Relaxed point defects in LiGdSiO4 (Pnma)

Each is one defect in a periodic cell, named by the atoms that it adds and removes. Nearby atoms may have rearranged, and its site needn't be the most stable one. Unless it was free, the lattice is the bulk crystal's, which may come from another functional.

One interstitial H atom (Gd8HLi8O32Si8, net moment 1 μB), relaxed in r2SCAN with the lattice free:
57
Lattice="-10.7949 6.4903 -0.0096 -10.7847 0.0097 4.9178 21.5854 -0.0074 0.0349" pbc="T T T"
Li 10.645 -0.002 0.213
Li -10.912 6.371 0.187
Gd -3.042 4.861 0.273
Gd 7.745 4.857 0.261
Si 6.321 1.58 0.552
Si 17.116 1.572 0.573
O -6.328 4.752 1.049
O 4.451 4.769 1.075
O 4.822 1.614 1.17
O 15.619 1.612 1.191
O -3.67 2.878 1.187
O 7.118 2.879 1.201
O 12.495 2.971 1.21
O 1.703 0.318 1.273
O 7.112 0.32 1.278
O 17.903 0.31 1.295
O -0.561 1.624 1.329
O 1.76 2.864 1.296
O 12.575 0.436 1.391
O 10.237 1.641 1.355
O -0.986 4.98 1.397
O 9.745 4.975 1.423
Si 0.934 1.611 1.968
Si 11.734 1.72 1.983
Gd -8.352 4.876 2.168
Gd 2.384 4.879 2.206
Li -5.466 3.333 2.304
Li 5.295 3.339 2.29
Li -5.266 0.098 2.631
Li 5.538 0.106 2.663
Gd -2.344 1.631 2.722
Gd 8.447 1.635 2.741
Si -11.722 4.913 2.986
Si -0.894 4.911 3.002
O -10.185 4.856 3.512
O 0.994 1.633 3.577
O -9.78 1.813 3.551
O -1.697 3.61 3.645
O 0.604 4.858 3.62
O -12.492 3.615 3.66
O -7.058 3.563 3.669
O 3.735 3.555 3.685
O -15.563 4.871 3.735
O -4.785 4.863 3.748
O -17.864 6.134 3.738
O -7.059 6.141 3.732
O -12.465 6.183 3.736
O -1.674 6.179 3.728
O -4.377 1.527 3.866
O 6.42 1.516 3.888
Si -17.06 4.828 4.359
Si -6.278 4.833 4.387
Gd -7.738 1.621 4.676
Gd 3.065 1.615 4.698
Li -10.701 3.113 4.795
Li 0.144 3.152 4.752
H -9.239 4.946 4.916
